Relaxed surfaces of BiIY4O4 (Cmmm)

Miller indices refer to the conventional cell with roughly a = 12.6 Å, b = 5.6 Å, c = 5.6 Å. A slab's termination, or an adsorbate's site, needn't be the most stable one. Unless it was free, the lattice is the bulk crystal's, which may come from another functional.

A (100) slab (6 Bi, 6 I, 24 O and 24 Y atoms), relaxed in r2SCAN:
60
Lattice="5.5984 0 0 0 11.2089 0 0 0 34.205" pbc="T T F"
I 2.799 7.745 7.551
Bi 0 0.165 7.841
Y 0 8.641 9.683
Y 2.799 0.039 9.803
Y 0 2.589 9.777
Y 2.799 5.741 9.814
O 1.387 4.226 10.588
O 4.212 4.226 10.588
O 1.358 7.068 10.748
O 4.24 7.068 10.748
O 1.414 9.787 10.9
O 4.185 9.787 10.9
O 1.429 1.477 10.97
O 4.17 1.477 10.97
Y 0 5.615 11.75
Y 0 0.006 11.899
Y 2.799 2.921 11.87
Y 2.799 8.419 11.915
I 0 2.849 13.942
Bi 2.799 5.606 13.869
I 0 8.393 13.993
Bi 2.799 11.198 14.018
Y 2.799 2.755 16.007
Y 0 5.6 16.033
Y 2.799 8.436 16.027
Y 0 11.192 16.113
O 1.402 4.167 17.047
O 4.196 4.167 17.047
O 1.396 1.418 17.138
O 4.202 1.418 17.138
O 1.403 7.022 17.067
O 4.196 7.022 17.067
O 1.397 9.772 17.158
O 4.201 9.772 17.158
Y 2.799 5.587 18.092
Y 0 2.832 18.178
Y 0 8.36 18.198
Y 2.799 11.205 18.172
I 2.799 2.788 20.212
Bi 0 5.594 20.187
Bi 0 0.002 20.336
I 2.799 8.454 20.263
Y 0 2.814 22.29
Y 2.799 5.61 22.306
Y 0 8.525 22.335
Y 2.799 0.011 22.455
O 1.37 7.081 23.235
O 4.228 7.081 23.235
O 1.385 4.182 23.305
O 4.213 4.182 23.305
O 1.441 1.463 23.457
O 4.158 1.463 23.457
O 1.413 9.83 23.617
O 4.186 9.83 23.617
Y 0 0.136 24.391
Y 0 5.643 24.402
Y 2.799 8.194 24.428
Y 2.799 3.037 24.522
Bi 2.799 5.769 26.364
I 0 2.14 26.654

A (100) slab (3 Bi, 3 I, 12 O and 12 Y atoms), relaxed in r2SCAN with the first 10 atoms held:
30
Lattice="5.6044 0 0 0 5.5984 0 0 0 32.1417" pbc="T T F"
Y 0 0 14.011
Y 2.802 2.799 13.952
O 1.429 1.4 15.039
O 4.176 1.4 15.039
O 1.429 4.199 15.039
O 4.176 4.199 15.039
Y 2.802 0 16.127
Y 0 2.799 16.067
Bi 0 0 18.19
I 2.802 2.799 18.19
Y 2.802 0 7.712
Y 0 2.799 7.815
O 1.42 1.38 8.727
O 4.184 1.38 8.727
O 1.42 4.218 8.727
O 4.184 4.218 8.727
Y 0 0 9.858
Y 2.802 2.799 9.853
I 2.802 0 11.813
Bi 0 2.799 11.85
Y 2.802 0 20.306
Y 0 2.799 20.35
O 1.422 1.403 21.35
O 4.182 1.403 21.35
O 1.422 4.195 21.35
O 4.182 4.195 21.35
Y 0 0 22.414
Y 2.802 2.799 22.471
I 2.802 0 24.459
Bi 0 2.799 24.733

A (100) slab (12 Bi, 12 I, 48 O and 48 Y atoms), relaxed in r2SCAN with the first 48 atoms held:
120
Lattice="11.2089 0 0 5.6044 11.1969 0 0 0 34.205" pbc="T T F"
I 2.802 0 13.952
I 8.407 0 13.952
Bi 5.604 2.799 13.952
Bi 11.209 2.799 13.952
I 2.802 5.598 13.952
I 8.407 5.598 13.952
Bi 5.604 8.398 13.952
Bi 11.209 8.398 13.952
Y 2.802 2.799 16.015
Y 8.407 2.799 16.015
Y 8.407 8.398 16.015
Y 14.011 8.398 16.015
Y 0 0 16.075
Y 5.604 0 16.075
Y 5.604 5.598 16.075
Y 11.209 5.598 16.075
O 1.429 1.4 17.102
O 4.176 1.4 17.102
O 7.033 1.4 17.102
O 9.78 1.4 17.102
O 4.176 4.199 17.102
O 7.033 4.199 17.102
O 9.78 4.199 17.102
O 12.638 4.199 17.102
O 4.176 6.998 17.102
O 7.033 6.998 17.102
O 9.78 6.998 17.102
O 12.638 6.998 17.102
O 7.033 9.797 17.102
O 9.78 9.797 17.102
O 12.638 9.797 17.102
O 15.385 9.797 17.102
Y 5.604 2.799 18.13
Y 11.209 2.799 18.13
Y 5.604 8.398 18.13
Y 11.209 8.398 18.13
Y 2.802 0 18.19
Y 8.407 0 18.19
Y 2.802 5.598 18.19
Y 8.407 5.598 18.19
Bi 0 0 20.253
Bi 5.604 0 20.253
I 2.802 2.799 20.253
I 8.407 2.799 20.253
Bi 5.604 5.598 20.253
Bi 11.209 5.598 20.253
I 8.407 8.398 20.253
I 14.011 8.398 20.253
I 11.25 6.071 7.629
I 2.894 2.697 7.812
Bi 5.744 5.706 7.826
Bi 16.664 11.08 7.776
Y 2.591 0.056 9.7
Y 2.921 5.54 9.693
Y 8.247 5.618 9.749
Y 11.259 2.62 9.778
Y 5.544 3.023 9.779
Y 11.217 8.251 9.821
Y 5.607 8.392 9.797
Y 14.26 11.163 9.758
O 7.032 1.432 10.526
O 9.796 9.808 10.511
O 9.772 4.123 10.628
O 12.642 9.767 10.563
O 4.172 1.403 10.711
O 12.639 4.148 10.739
O 12.635 6.921 10.779
O 9.783 6.958 10.791
O 9.805 1.369 10.941
O 7.027 4.227 10.928
O 4.127 7.024 10.855
O 7.075 7.047 10.939
O 7.064 9.788 10.889
O 1.421 1.366 10.962
O 4.156 4.234 10.953
O 15.372 9.761 10.973
Y 5.623 0.037 11.609
Y 11.195 5.467 11.77
Y 2.812 2.785 11.927
Y 8.393 2.784 11.854
Y 5.594 5.679 11.897
Y 8.465 8.432 11.893
Y 13.962 8.369 11.903
Y 5.618 11.128 11.959
Y 11.22 2.731 22.246
Y 2.858 0.035 22.312
Y 2.81 5.584 22.278
Y 5.593 8.478 22.309
Y 13.96 11.168 22.302
Y 8.391 5.583 22.351
Y 11.194 8.266 22.435
Y 5.621 2.835 22.596
O 9.766 1.363 23.233
O 12.629 4.165 23.243
O 1.458 1.39 23.316
O 9.803 4.168 23.264
O 4.154 7.033 23.251
O 7.026 7.026 23.278
O 7.074 9.846 23.266
O 15.334 9.822 23.35
O 12.634 9.72 23.428
O 9.782 9.757 23.413
O 4.17 4.202 23.494
O 12.638 6.947 23.466
O 7.036 1.369 23.643
O 9.771 6.922 23.576
O 4.189 1.41 23.694
O 7.031 4.231 23.679
Y 8.654 2.765 24.447
Y 11.257 5.42 24.427
Y 5.542 5.822 24.426
Y 11.215 11.049 24.385
Y 5.605 11.191 24.408
Y 2.589 2.855 24.505
Y 14.129 8.338 24.512
Y 8.246 8.417 24.457
Bi 11.058 2.682 26.429
I 2.892 5.496 26.393
Bi 5.742 8.505 26.379
I 11.234 8.865 26.574
